Relaxed point defects in PbSe (Fm-3m)

Each is one defect in a periodic cell, named by the atoms that it adds and removes. Nearby atoms may have rearranged, and its site needn't be the most stable one. Unless it was free, the lattice is the bulk crystal's, which may come from another functional.

One interstitial N atom (NPb27Se27, charge -1), loosely relaxed in r2SCAN+rVV10:
55
Lattice="9.2094 0 -9.2094 0 9.2094 -9.2094 9.2094 9.2094 0" pbc="T T T"
Pb 12.356 12.372 -18.361
N 12.938 12.899 -16.137
Pb 15.159 12.372 -15.538
Pb 12.295 15.099 -15.493
Se 9.21 9.138 -15.262
Se 15.414 15.398 -15.327
Se 11.915 11.891 -14.934
Pb 15.25 9.243 -12.371
Pb 9.152 9.2 -12.318
Se 15.345 12.317 -12.252
Pb 18.359 12.259 -12.316
Pb 15.297 15.354 -12.348
Se 9.238 6.136 -12.209
Se 6.168 9.226 -12.248
Se 12.294 9.194 -12.182
Se 9.207 12.272 -12.174
Se 12.325 15.358 -12.194
Pb 12.264 12.305 -12.072
Pb 6.113 9.225 -9.285
Se 6.292 12.333 -9.256
Pb 15.355 12.299 -9.273
Pb 9.189 6.14 -9.241
Se 6.223 6.18 -9.191
Se 12.37 6.264 -9.205
Pb 12.234 9.229 -9.215
Se 15.436 9.246 -9.188
Pb 18.401 9.238 -9.227
Pb 9.224 12.276 -9.212
Se 9.287 15.382 -9.151
Pb 12.263 15.366 -9.239
Se 9.317 3.105 -9.08
Se 9.278 9.222 -9.121
Se 3.152 9.263 -9.125
Se 12.386 12.333 -9.075
Pb 6.093 6.135 -6.205
Pb 3.014 8.993 -6.204
Pb 9.13 9.175 -6.167
Pb 15.246 9.206 -6.205
Pb 9.164 15.297 -6.174
Pb 9.019 3.047 -6.141
Se 6.035 3.058 -6.131
Se 3.105 6.005 -6.069
Se 9.211 6.099 -6.084
Se 12.311 9.1 -6.065
Se 6.14 9.195 -6.126
Pb 12.19 12.157 -6.086
Se 9.19 12.243 -6.045
Se 3.06 3.063 -3.081
Pb 6.055 3.07 -3.148
Pb 3.006 6.105 -3.113
Pb 9.161 6.109 -3.127
Pb 12.204 9.19 -3.133
Se 6.177 6.176 -3.044
Se 9.227 9.203 -2.989
Pb 6.133 6.198 -0.094

One interstitial N atom (NPb27Se27, charge +1, atomic moments summing to 1.4 μB), loosely relaxed in r2SCAN+rVV10:
55
Lattice="9.2094 0 -9.2094 0 9.2094 -9.2094 9.2094 9.2094 0" pbc="T T T"
Se 9.231 9.167 -15.379
Pb 9.237 12.22 -15.398
Se 12.302 12.194 -15.402
Se 15.386 15.292 -15.398
Pb 15.394 18.379 -15.385
Pb 12.382 15.231 -15.325
N 12.927 14.689 -12.933
Pb 12.382 12.322 -12.366
Pb 15.333 15.236 -12.373
Se 9.191 6.134 -12.304
Se 6.099 9.135 -12.322
Pb 9.227 9.202 -12.303
Se 12.279 9.231 -12.291
Pb 6.2 12.22 -12.3
Se 15.392 12.2 -12.321
Se 9.252 12.308 -12.33
Pb 12.235 6.212 -12.23
Se 11.896 15.734 -11.895
Se 9.245 3.064 -9.256
Se 9.241 9.187 -9.253
Se 6.166 12.241 -9.252
Se 12.314 12.319 -9.264
Pb 6.206 3.02 -9.223
Se 6.136 6.093 -9.249
Pb 9.257 6.127 -9.248
Se 12.297 6.141 -9.205
Se 3.097 9.218 -9.227
Pb 6.178 9.17 -9.241
Pb 12.319 9.209 -9.209
Se 15.367 9.171 -9.246
Pb 3.118 12.263 -9.212
Pb 9.262 12.266 -9.246
Pb 6.185 15.317 -9.23
Se 9.234 15.336 -9.245
Pb 9.261 18.391 -9.25
Pb 3.156 6.111 -8.959
Se 6.154 3.027 -6.169
Pb 6.192 6.087 -6.19
Se 6.16 9.145 -6.177
Pb 3.104 9.177 -6.163
Pb 9.251 9.165 -6.165
Pb 6.213 12.187 -6.199
Se 9.24 12.241 -6.181
Pb 12.314 12.212 -6.182
Pb 9.233 15.31 -6.175
Se 9.23 6.086 -6.149
Se 12.307 9.132 -6.109
Se 3.079 6.076 -6.043
Pb 8.96 6.101 -3.151
Pb 3.132 0.261 -3.111
Se 3.1 3.184 -3.111
Se 6.043 6.08 -3.098
Pb 6.177 9.18 -3.095
Se 9.21 9.209 -3.11
Pb 9.23 12.26 -3.099

One interstitial N atom (NPb27Se27, charge +3), loosely relaxed in r2SCAN+rVV10:
55
Lattice="9.2094 0 -9.2094 0 9.2094 -9.2094 9.2094 9.2094 0" pbc="T T T"
N 12.757 11.611 -15.875
Se 9.25 9.301 -15.423
Se 15.245 15.287 -15.373
Pb 9.234 6.174 -15.331
Pb 6.22 9.163 -15.308
Se 11.768 12.663 -14.861
Se 9.234 6.108 -12.366
Se 12.275 9.355 -12.399
Se 9.226 12.301 -12.379
Se 6.112 9.219 -12.32
Pb 9.265 9.241 -12.284
Se 15.339 12.272 -12.275
Se 12.285 15.406 -12.311
Pb 6.234 6.162 -12.226
Pb 12.356 6.179 -12.168
Pb 3.128 9.223 -12.195
Pb 6.205 12.291 -12.225
Pb 9.284 15.375 -12.248
Pb 12.42 12.275 -11.984
Se 9.151 3.047 -9.256
Se 9.183 9.214 -9.271
Se 9.172 15.313 -9.26
Pb 6.16 3.063 -9.202
Se 6.075 6.101 -9.236
Se 12.231 6.069 -9.157
Pb 3.102 6.156 -9.176
Pb 9.244 6.152 -9.188
Pb 12.293 9.144 -9.211
Se 3.025 9.182 -9.245
Pb 6.207 9.159 -9.204
Se 15.279 9.21 -9.217
Se 6.057 12.239 -9.206
Pb 9.172 12.272 -9.232
Pb 6.185 15.331 -9.168
Pb 9.213 18.368 -9.24
Pb 3.119 12.182 -9.107
Se 12.201 12.242 -9.119
Pb 8.893 3.054 -6.23
Se 3.023 6.147 -6.158
Se 9.176 6.134 -6.203
Pb 3.171 9.231 -6.173
Se 6.132 9.17 -6.172
Se 12.268 9.329 -6.198
Se 9.16 12.298 -6.191
Se 6.002 3.033 -6.127
Pb 3.003 3.165 -6.05
Pb 6.205 6.157 -6.099
Pb 12.353 6.415 -6.087
Pb 9.201 9.214 -6.139
Pb 6.091 12.205 -6.148
Se 9.209 9.247 -3.155
Pb 0.062 3.081 -3.087
Se 3.063 3.133 -3.077
Se 6.12 6.124 -3.111
Pb 6.228 9.184 -3.006

One interstitial N atom (NPb64Se64, atomic moments summing to 0.7 μB), relaxed in r2SCAN+rVV10:
129
Lattice="-12.2793 0 12.2793 0 12.2793 12.2793 -12.2793 12.2793 0" pbc="T T T"
Se -3.183 3.055 3.08
Pb -0.186 3.063 3.08
Se -6.099 6.122 3.057
Se -9.188 9.068 3.08
Pb -9.167 12.022 3.067
Se -12.282 12.239 3.101
Se -6.149 3.063 6.146
Se -9.189 6.112 6.124
Pb -6.12 6.138 6.109
Se -3.045 6.133 6.133
Pb -15.333 9.201 6.139
Se -6.12 9.205 6.139
Pb -18.412 12.272 6.138
Pb -12.272 12.268 6.15
Pb -9.21 3.042 6.168
Se -12.263 9.188 6.15
Pb -9.194 9.185 6.164
Se -15.34 12.266 6.153
Se -9.21 12.251 6.181
Pb -15.351 15.336 6.155
Se -12.289 15.323 6.185
Pb -9.155 15.355 6.389
Pb -12.249 3.065 9.227
Se -9.178 3.083 9.208
Pb -6.127 3.076 9.178
Pb -15.327 6.142 9.198
Se -12.253 6.134 9.214
Pb -9.19 6.138 9.165
Se -6.109 6.15 9.191
Pb -18.387 9.217 9.2
Se -15.32 9.211 9.211
Pb -12.258 9.207 9.215
Se -9.181 9.214 9.216
Pb -6.107 9.226 9.195
Se -3.041 9.212 9.211
Pb -21.471 12.287 9.236
Se -18.401 12.281 9.218
Pb -15.331 12.282 9.214
Se -12.257 12.272 9.238
Pb -9.189 12.259 9.229
Se -6.115 12.285 9.216
Pb -12.277 15.345 9.235
Se -15.322 15.352 9.22
Pb -15.318 18.423 9.196
Se -12.246 18.417 9.214
Se -9.183 15.349 9.344
Se -9.166 6.21 12.205
Pb -6.086 6.177 12.233
Se -18.331 15.366 12.236
Pb -15.338 3.075 12.284
Se -12.216 3.079 12.339
Pb -18.395 6.145 12.263
Se -15.318 6.145 12.275
Pb -12.269 6.145 12.267
Pb -21.464 9.206 12.268
Se -18.394 9.217 12.275
Pb -15.325 9.217 12.279
Se -12.252 9.208 12.289
Pb -9.187 9.243 12.283
Se -6.108 9.226 12.274
Pb -24.523 12.29 12.313
Pb -18.398 12.286 12.274
Se -15.325 12.282 12.29
Pb -12.264 12.277 12.298
Se -9.184 12.3 12.308
Pb -6.114 12.297 12.277
Se -3.04 12.288 12.288
Se -12.227 15.349 12.31
Pb -15.312 15.355 12.3
Se -6.095 15.356 12.296
Pb -21.419 15.459 12.349
Se -15.311 18.432 12.269
Pb -12.248 18.419 12.275
Se -9.172 18.431 12.267
Pb -15.318 21.5 12.279
Se -12.245 21.487 12.289
Se -21.453 12.318 12.355
Pb -9.188 15.344 12.357
N -20.877 16.048 14.638
Pb -18.577 15.451 15.222
Pb -21.408 18.343 15.206
Pb -15.34 6.133 15.339
Se -12.22 6.088 15.342
Pb -18.382 9.199 15.339
Se -15.323 9.199 15.349
Se -9.182 9.217 15.341
Pb -6.128 9.224 15.341
Se -18.438 12.251 15.341
Pb -9.195 18.343 15.349
Pb -15.319 18.394 15.339
Se -18.339 18.452 15.331
Pb -12.252 9.183 15.358
Se -12.289 12.248 15.378
Pb -9.211 12.243 15.369
Pb -15.36 12.291 15.357
Se -6.139 12.27 15.356
Pb -12.314 15.322 15.361
Se -9.243 15.306 15.394
Pb -6.184 15.344 15.355
Se -15.347 15.351 15.351
Se -12.241 18.391 15.352
Se -15.327 21.481 15.35
Pb -12.283 21.463 15.359
Pb -15.345 24.537 15.357
Se -21.823 14.935 15.752
Pb -15.331 9.202 18.417
Se -12.254 9.186 18.425
Pb -18.426 12.296 18.397
Se -15.343 12.272 18.428
Pb -12.279 12.259 18.438
Pb -15.36 15.339 18.403
Se -18.438 15.359 18.44
Pb -24.525 18.385 18.403
Se -21.458 18.36 18.38
Pb -18.402 18.414 18.395
Se -15.328 18.408 18.419
Pb -12.267 18.398 18.415
Pb -21.473 21.451 18.411
Se -18.404 21.484 18.419
Se -9.204 12.242 18.466
Se -12.291 15.326 18.454
Pb -15.33 12.284 21.495
Se -12.249 12.279 21.521
Pb -18.378 15.358 21.495
Se -15.319 15.352 21.502
Pb -21.464 18.435 21.48
Se -18.393 18.426 21.474
Pb -24.535 21.485 21.496
Se -21.461 21.494 21.495

One interstitial N atom (NPb64Se64, charge +2, atomic moments summing to 0.7 μB), relaxed in r2SCAN+rVV10:
129
Lattice="-12.2793 0 12.2793 0 12.2793 12.2793 -12.2793 12.2793 0" pbc="T T T"
Pb -0.291 3.051 3.035
Se -3.2 3.066 3.076
Se -6.178 6.126 3.076
Pb -9.24 6.175 3.092
Pb -3.094 6.169 3.075
Pb -12.29 9.228 3.063
Se -9.212 9.204 3.061
Pb -6.146 9.181 3.072
Se -12.237 12.341 3.056
Se -6.191 3.065 6.129
Se -3.093 6.143 6.141
Pb -0.015 6.138 6.143
Pb -15.348 9.207 6.147
Se -12.277 9.227 6.125
Pb -9.209 9.229 6.145
Se -6.151 9.205 6.137
Pb -3.069 9.207 6.147
Pb -18.405 12.268 6.142
Se -15.349 12.278 6.131
Pb -12.271 12.309 6.123
Se -9.204 12.349 6.087
Pb -9.235 3.09 6.188
Pb -6.145 6.138 6.16
Pb -12.307 6.162 6.156
Se -9.234 6.174 6.168
Pb -6.122 12.259 6.151
Pb -15.37 15.349 6.177
Se -12.323 15.362 6.16
Pb -9.17 15.325 6.423
Se -9.215 3.058 9.242
Pb -6.151 3.056 9.191
Se -12.287 6.131 9.222
Pb -9.219 6.139 9.235
Se -6.16 6.131 9.213
Pb -3.083 6.137 9.214
Se -15.357 9.201 9.206
Pb -12.296 9.203 9.197
Se -9.216 9.207 9.207
Pb -6.137 9.197 9.214
Se -3.078 9.203 9.207
Pb -0.017 9.205 9.201
Pb -9.214 12.245 9.224
Se -18.423 12.267 9.198
Pb -15.346 12.264 9.199
Se -12.279 12.275 9.198
Se -6.15 12.275 9.207
Pb -3.068 12.262 9.207
Se -15.367 15.342 9.214
Pb -12.329 15.349 9.215
Pb -6.123 15.339 9.233
Se -12.293 18.419 9.219
Se -9.235 15.35 9.327
Pb -9.215 9.206 12.249
Se -21.485 12.234 12.243
Se -18.397 15.323 12.246
Se -12.263 3.059 12.333
Se -15.362 6.119 12.281
Pb -12.285 6.128 12.295
Se -9.216 6.09 12.349
Se -18.43 9.19 12.282
Pb -15.35 9.187 12.266
Se -12.28 9.204 12.276
Se -6.154 9.191 12.285
Pb -3.075 9.196 12.267
Pb -18.388 12.236 12.254
Se -15.347 12.262 12.275
Pb -12.28 12.267 12.261
Se -9.206 12.265 12.271
Pb -6.127 12.251 12.274
Se -3.073 12.272 12.28
Pb -0.006 12.261 12.263
Pb -21.422 15.251 12.32
Pb -15.331 15.333 12.282
Se -12.276 15.349 12.301
Pb -9.215 15.345 12.344
Se -6.155 15.33 12.286
Pb -3.09 15.335 12.255
Pb -18.419 18.402 12.28
Se -15.363 18.407 12.285
Pb -12.302 18.416 12.276
Se -9.227 18.398 12.297
Pb -6.143 18.407 12.277
Se -12.282 21.481 12.28
Pb -9.213 21.457 12.277
N -20.927 14.707 14.761
Pb -9.198 6.441 15.338
Se -15.36 9.208 15.346
Pb -12.325 9.219 15.341
Se -9.216 9.345 15.347
Se -18.389 12.238 15.335
Pb -21.412 12.297 15.272
Pb -15.33 12.271 15.347
Se -12.273 12.294 15.341
Se -6.137 12.274 15.339
Pb -18.462 15.259 15.282
Se -15.399 15.338 15.343
Se -18.501 18.382 15.341
Se -15.356 21.484 15.346
Se -12.309 6.15 15.361
Pb -9.222 12.346 15.361
Pb -12.336 15.362 15.357
Se -9.27 15.385 15.391
Pb -6.216 15.355 15.357
Pb -15.376 18.419 15.351
Se -12.327 18.441 15.361
Pb -18.395 21.497 15.351
Pb -15.364 24.527 15.351
Se -21.904 15.794 15.766
Se -12.28 9.216 18.409
Se -15.349 12.284 18.415
Pb -12.287 12.273 18.421
Se -9.217 12.302 18.406
Se -18.486 15.338 18.397
Pb -15.364 15.347 18.423
Se -12.321 15.358 18.438
Se -21.516 18.433 18.425
Pb -18.438 18.41 18.42
Se -15.377 18.412 18.412
Se -18.428 21.482 18.412
Pb -21.489 21.501 18.462
Se -12.281 12.282 21.481
Pb -9.206 12.27 21.472
Se -15.362 15.341 21.49
Pb -12.292 15.346 21.5
Se -18.436 18.404 21.484
Pb -15.361 18.417 21.488
Pb -21.504 18.452 21.503
Se -21.495 21.486 21.489
Pb -18.414 21.471 21.485

One interstitial Ni atom (NiPb27Se27, charge +2, atomic moments summing to 1.7 μB), relaxed in r2SCAN+rVV10:
55
Lattice="9.2094 0 -9.2094 0 9.2094 -9.2094 9.2094 9.2094 0" pbc="T T T"
Pb 12.273 9.212 -15.352
Pb 15.351 18.376 -15.36
Se 9.214 9.195 -15.344
Se 15.313 15.214 -15.311
Se 12.439 12.471 -15.194
Ni 13.822 14.023 -13.756
Se 15.217 12.439 -12.414
Se 9.245 6.124 -12.287
Se 12.278 9.103 -12.277
Pb 9.21 9.214 -12.29
Pb 15.342 9.219 -12.287
Se 6.138 9.268 -12.282
Se 9.14 12.278 -12.28
Se 12.298 15.242 -12.298
Pb 9.223 15.347 -12.266
Pb 12.271 18.381 -12.28
Pb 6.36 6.346 -12.069
Pb 12.123 12.076 -12.139
Se 6.142 12.277 -9.282
Pb 9.207 0.007 -9.212
Se 9.214 3.084 -9.212
Se 6.138 6.123 -9.174
Pb 9.215 6.137 -9.205
Se 12.29 6.127 -9.249
Se 3.079 9.196 -9.205
Pb 6.136 9.215 -9.21
Se 9.214 9.207 -9.211
Pb 12.28 9.21 -9.216
Se 15.35 9.192 -9.214
Pb 9.204 12.269 -9.217
Pb 15.347 12.26 -9.224
Pb 6.157 15.344 -9.194
Se 9.213 15.344 -9.213
Pb 12.265 15.346 -9.218
Se 12.288 12.28 -9.142
Pb 12.082 6.326 -6.345
Pb 6.277 12.092 -6.292
Se 6.196 3 -6.19
Pb 9.205 3.049 -6.154
Pb 12.269 12.288 -6.152
Pb 9.198 15.345 -6.157
Pb 6.131 6.106 -6.13
Se 9.17 6.124 -6.135
Se 3.061 6.202 -6.143
Se 6.141 9.099 -6.141
Pb 9.202 9.21 -6.145
Se 12.287 9.281 -6.137
Se 9.284 12.28 -6.136
Pb 6.134 3.082 -3.079
Pb 3.083 6.108 -3.08
Se 6.142 6.185 -3.062
Se 9.205 9.195 -3.072
Pb 9.197 12.265 -3.08
Se 3.021 3.01 -3.019
Pb 3.06 3.052 -0.007

One interstitial Ni atom (NiPb27Se27, charge +1, atomic moments summing to 0.9 μB), relaxed in r2SCAN+rVV10:
55
Lattice="9.2094 0 -9.2094 0 9.2094 -9.2094 9.2094 9.2094 0" pbc="T T T"
Se 9.203 9.201 -15.343
Se 12.371 12.427 -15.262
Se 15.289 15.215 -15.284
Ni 13.821 13.922 -13.774
Se 15.277 12.406 -12.356
Se 9.277 6.131 -12.28
Se 12.298 9.102 -12.294
Pb 9.218 9.201 -12.284
Se 6.142 9.309 -12.277
Se 9.164 12.283 -12.284
Se 12.337 15.24 -12.331
Pb 9.205 15.343 -12.273
Pb 12.162 12.1 -12.18
Pb 6.296 6.317 -12.126
Se 12.282 6.133 -9.276
Se 6.139 12.279 -9.26
Se 9.211 3.078 -9.209
Pb 9.212 6.13 -9.208
Se 3.081 9.201 -9.22
Pb 6.137 9.204 -9.199
Se 9.212 9.207 -9.207
Pb 12.273 9.2 -9.224
Se 15.349 9.198 -9.201
Pb 9.202 12.268 -9.217
Se 12.287 12.283 -9.164
Pb 15.344 12.269 -9.214
Pb 6.147 15.336 -9.216
Pb 12.27 15.34 -9.204
Se 9.21 15.35 -9.209
Se 6.142 6.13 -9.142
Pb 12.137 6.304 -6.282
Se 6.179 3.003 -6.169
Pb 9.199 3.06 -6.15
Se 3.032 6.212 -6.175
Pb 3.053 9.212 -6.16
Pb 6.234 12.109 -6.249
Pb 3.065 3.111 -6.147
Pb 6.114 6.089 -6.115
Se 9.144 6.131 -6.141
Se 6.128 9.096 -6.124
Pb 9.193 9.2 -6.146
Pb 15.341 9.2 -6.143
Se 12.281 9.319 -6.139
Se 9.265 12.281 -6.136
Pb 9.214 15.337 -6.148
Pb 6.133 3.107 -3.078
Pb 3.095 6.09 -3.094
Pb 6.153 9.215 -3.064
Se 9.222 9.201 -3.073
Pb 12.276 9.205 -3.078
Pb 9.207 12.27 -3.077
Se 3.044 3.012 -3.038
Se 6.177 6.196 -3.03
Pb 3.063 3.06 -0.012
Pb 9.207 9.206 -0.006

One interstitial Ni atom (NiPb27Se27, charge +3, atomic moments summing to 1 μB), relaxed in r2SCAN+rVV10:
55
Lattice="9.2094 0 -9.2094 0 9.2094 -9.2094 9.2094 9.2094 0" pbc="T T T"
Pb 12.276 9.22 -15.355
Pb 9.203 12.244 -15.364
Pb 15.351 18.395 -15.359
Se 9.216 9.185 -15.342
Se 15.302 15.237 -15.304
Se 12.434 12.476 -15.198
Ni 13.821 14.024 -13.753
Se 15.219 12.44 -12.411
Se 9.252 6.129 -12.293
Se 12.282 9.095 -12.277
Se 6.138 9.233 -12.28
Pb 9.215 9.232 -12.285
Pb 15.347 9.234 -12.288
Pb 6.146 12.265 -12.28
Se 9.149 12.299 -12.282
Pb 9.225 15.35 -12.259
Se 12.3 15.269 -12.307
Pb 12.269 18.402 -12.277
Pb 6.37 6.325 -12.059
Pb 12.131 12.054 -12.15
Se 12.302 6.13 -9.263
Se 6.14 12.295 -9.277
Pb 9.208 0.016 -9.216
Se 9.214 3.097 -9.21
Se 6.133 6.126 -9.169
Pb 9.217 6.142 -9.202
Se 3.081 9.185 -9.206
Pb 6.138 9.232 -9.201
Se 9.213 9.196 -9.208
Pb 12.28 9.228 -9.218
Se 15.347 9.181 -9.215
Pb 3.057 12.241 -9.218
Pb 15.349 12.242 -9.221
Pb 9.206 12.257 -9.216
Se 12.292 12.299 -9.154
Pb 6.162 15.344 -9.192
Se 9.215 15.34 -9.212
Pb 12.258 15.349 -9.222
Pb 12.072 6.313 -6.357
Pb 6.267 12.071 -6.284
Se 6.191 3.03 -6.187
Pb 12.258 12.26 -6.165
Pb 9.193 15.346 -6.166
Pb 6.124 6.111 -6.127
Se 9.16 6.13 -6.125
Se 3.059 6.188 -6.142
Se 6.143 9.095 -6.138
Pb 9.196 9.226 -6.142
Se 12.286 9.255 -6.134
Se 9.274 12.297 -6.133
Pb 3.089 6.109 -3.087
Se 6.138 6.167 -3.064
Se 9.206 9.183 -3.076
Pb 9.199 12.244 -3.077
Se 3.027 3.041 -3.024

One interstitial Ni atom (NiPb64Se64), relaxed in r2SCAN+rVV10:
129
Lattice="-12.2793 0 12.2793 0 12.2793 12.2793 -12.2793 12.2793 0" pbc="T T T"
Se -6.128 6.137 3.042
Se -9.209 9.221 3.039
Se -3.067 3.067 3.067
Pb -9.197 6.152 3.086
Pb -12.282 9.214 3.066
Pb -6.144 9.207 3.092
Se -12.28 12.284 3.069
Pb -6.144 0 6.144
Pb -9.205 3.093 6.145
Se -6.136 3.054 6.135
Se -3.039 6.139 6.128
Pb -6.141 6.15 6.146
Se -12.312 9.22 6.14
Pb -9.217 9.22 6.133
Pb -3.092 9.208 6.144
Se -15.347 12.28 6.14
Pb -12.283 12.291 6.137
Se -9.209 12.314 6.139
Pb -6.142 12.276 6.143
Pb -15.342 15.348 6.135
Se -12.276 15.361 6.142
Pb -12.263 6.151 6.151
Se -9.183 6.175 6.166
Se -6.173 9.189 6.173
Pb -9.203 0.002 9.203
Se -9.213 3.056 9.213
Pb -6.144 3.091 9.204
Se -12.308 6.138 9.22
Pb -9.204 6.151 9.207
Se -6.163 6.173 9.187
Pb -3.083 6.153 9.199
Se -15.275 9.214 9.207
Pb -12.258 9.208 9.205
Se -9.175 9.19 9.176
Pb -6.133 9.216 9.215
Se -3.039 9.222 9.209
Pb -15.336 12.299 9.205
Se -12.284 12.283 9.212
Pb -9.206 12.276 9.207
Se -6.137 12.313 9.212
Se -18.424 12.352 9.204
Pb -12.288 15.339 9.207
Se -9.207 15.289 9.207
Se -15.346 15.355 9.21
Se -12.342 18.423 9.217
Pb -18.333 9.301 9.296
Pb -9.281 18.359 9.284
Se -12.282 3.068 12.282
Se -15.358 6.145 12.269
Pb -12.287 6.137 12.288
Se -9.22 6.139 12.31
Pb -6.15 6.153 12.266
Pb -15.337 9.207 12.291
Se -12.281 9.213 12.282
Pb -9.205 9.207 12.257
Se -6.14 9.222 12.312
Pb -3.066 9.214 12.283
Se -21.488 12.28 12.281
Pb -18.423 12.299 12.292
Se -15.352 12.28 12.276
Pb -12.283 12.283 12.282
Se -9.213 12.283 12.286
Pb -6.138 12.292 12.284
Se -3.069 12.284 12.28
Pb -21.492 15.348 12.285
Pb -15.348 15.348 12.28
Pb -9.206 15.34 12.289
Se -18.418 15.356 12.281
Se -12.277 15.353 12.278
Se -6.142 15.362 12.276
Se -15.356 18.419 12.272
Pb -12.299 18.424 12.3
Se -9.216 18.424 12.344
Se -12.277 21.488 12.278
Se -18.42 9.215 12.353
Pb -15.339 6.137 15.34
Se -15.346 9.213 15.347
Pb -12.291 9.207 15.338
Se -9.207 9.213 15.275
Pb -21.49 12.291 15.345
Se -18.416 12.281 15.344
Pb -15.346 12.283 15.345
Pb -9.204 12.298 15.338
Se -6.14 12.278 15.349
Pb -18.421 15.338 15.339
Pb -12.279 15.348 15.348
Pb -6.135 15.347 15.343
Se -9.21 15.355 15.346
Se -18.41 18.421 15.288
Pb -15.328 18.424 15.33
Se -12.269 6.145 15.359
Se -12.276 12.28 15.352
Pb -24.554 15.356 15.354
Se -21.486 15.361 15.351
Se -15.35 15.353 15.351
Pb -21.476 18.432 15.36
Se -12.271 18.419 15.357
Pb -18.423 21.485 15.359
Se -15.35 21.488 15.351
Pb -15.352 24.555 15.352
Pb -9.297 9.304 18.331
Se -12.353 9.213 18.421
Se -15.342 12.283 18.416
Pb -12.29 12.298 18.424
Se -9.203 12.353 18.425
Se -18.42 15.291 18.42
Pb -15.339 15.339 18.422
Pb -21.477 15.371 18.429
Se -12.282 15.354 18.418
Pb -24.547 18.432 18.431
Pb -18.348 18.363 18.35
Se -15.286 18.423 18.411
Pb -15.36 21.486 18.425
Se -21.421 18.494 18.485
Se -18.479 21.443 18.478
Ni -19.97 20.033 19.964
Se -18.485 18.493 21.423
Se -21.433 21.447 21.434
Pb -15.344 12.291 21.49
Se -12.279 12.279 21.488
Pb -12.284 15.348 21.493
Pb -18.429 15.37 21.478
Se -15.351 15.362 21.486
Pb -15.358 18.433 21.478
Pb -24.549 21.486 21.484
Pb -18.429 18.433 24.55
Pb -21.482 21.485 24.549
Pb -15.353 15.356 24.554
Pb -24.556 24.555 24.555

One interstitial Fe atom (FePb27Se27, charge +2, atomic moments summing to 3.7 μB), loosely relaxed in r2SCAN+rVV10:
55
Lattice="9.2094 0 -9.2094 0 9.2094 -9.2094 9.2094 9.2094 0" pbc="T T T"
Se 9.231 9.185 -15.298
Se 12.372 12.372 -15.244
Se 15.293 15.182 -15.213
Fe 13.645 13.822 -13.752
Pb 9.158 9.211 -12.317
Pb 15.32 9.227 -12.296
Pb 18.373 12.271 -12.292
Se 15.291 12.451 -12.308
Se 12.361 15.277 -12.288
Se 9.295 6.137 -12.248
Se 12.319 9.087 -12.242
Se 6.178 9.321 -12.227
Se 9.181 12.29 -12.245
Pb 6.348 6.354 -12.095
Pb 12.071 11.987 -12.081
Se 9.241 3.068 -9.174
Pb 9.169 6.112 -9.223
Se 12.32 6.128 -9.243
Pb 15.329 6.137 -9.216
Se 3.111 9.203 -9.175
Pb 6.087 9.2 -9.232
Se 9.248 9.196 -9.164
Pb 12.232 9.171 -9.24
Se 15.377 9.2 -9.153
Se 6.162 12.283 -9.232
Pb 9.161 12.26 -9.236
Pb 15.323 12.254 -9.218
Se 9.253 15.333 -9.164
Pb 12.232 15.331 -9.201
Se 6.166 6.12 -9.117
Se 12.313 12.279 -9.132
Pb 12.063 6.368 -6.372
Pb 6.3 12.066 -6.321
Pb 9.137 3.024 -6.175
Pb 3.006 9.162 -6.193
Pb 9.143 9.169 -6.17
Pb 15.294 9.163 -6.171
Pb 12.247 12.288 -6.151
Pb 9.148 15.316 -6.177
Se 6.176 2.984 -6.126
Pb 6.087 6.083 -6.143
Se 9.173 6.113 -6.091
Se 3.056 6.173 -6.134
Se 6.158 9.09 -6.08
Se 12.301 9.295 -6.108
Se 9.28 12.266 -6.095
Pb 6.09 3.096 -3.103
Pb 3.063 6.078 -3.117
Pb 9.163 6.144 -3.071
Pb 12.227 9.21 -3.1
Se 3.067 3.019 -3.022
Se 6.183 6.218 -2.994
Se 9.252 9.212 -3.032
Pb 3.02 3.042 -0.056
Pb 9.161 9.192 -0.033

One interstitial Fe atom (FePb27Se27, charge +4, atomic moments summing to 3.7 μB), loosely relaxed in r2SCAN+rVV10:
55
Lattice="9.2094 0 -9.2094 0 9.2094 -9.2094 9.2094 9.2094 0" pbc="T T T"
Se 9.202 9.201 -15.331
Se 12.396 12.443 -15.232
Se 15.225 15.248 -15.218
Fe 13.826 13.799 -13.806
Se 15.252 12.444 -12.372
Se 12.41 15.246 -12.399
Se 9.296 6.136 -12.287
Se 12.303 9.099 -12.284
Pb 9.214 9.219 -12.28
Se 6.153 9.293 -12.267
Se 9.157 12.313 -12.277
Pb 12.041 11.996 -12.062
Pb 6.395 6.395 -12.026
Se 12.31 6.131 -9.289
Se 6.143 12.31 -9.256
Pb 6.146 3.035 -9.176
Se 9.219 3.098 -9.204
Pb 9.212 6.159 -9.209
Se 3.087 9.2 -9.216
Pb 6.141 9.219 -9.207
Se 9.221 9.2 -9.201
Pb 12.269 9.207 -9.226
Se 15.348 9.204 -9.186
Pb 18.409 9.211 -9.219
Pb 9.201 12.265 -9.215
Se 12.294 12.303 -9.16
Se 9.222 15.336 -9.204
Pb 12.261 15.35 -9.213
Se 6.135 6.135 -9.124
Pb 12.025 6.382 -6.398
Pb 6.357 11.995 -6.377
Se 6.159 3.042 -6.152
Pb 9.155 3.036 -6.161
Se 3.038 6.183 -6.168
Pb 3.04 9.184 -6.167
Pb 9.193 9.206 -6.156
Pb 12.256 12.264 -6.161
Pb 9.208 15.351 -6.163
Pb 6.116 6.107 -6.126
Se 9.127 6.134 -6.11
Se 6.134 9.099 -6.115
Pb 15.331 9.217 -6.144
Se 12.282 9.287 -6.139
Se 9.258 12.305 -6.126
Pb 0.035 3.038 -3.067
Se 3.055 3.044 -3.051
Pb 6.135 3.07 -3.072
Pb 3.088 6.111 -3.093
Pb 9.199 6.15 -3.063
Pb 6.152 9.2 -3.059
Se 9.232 9.206 -3.071
Pb 12.276 9.222 -3.087
Se 6.179 6.188 -3.034
Pb 3.049 3.035 -0.056
Pb 6.149 6.149 -0.019
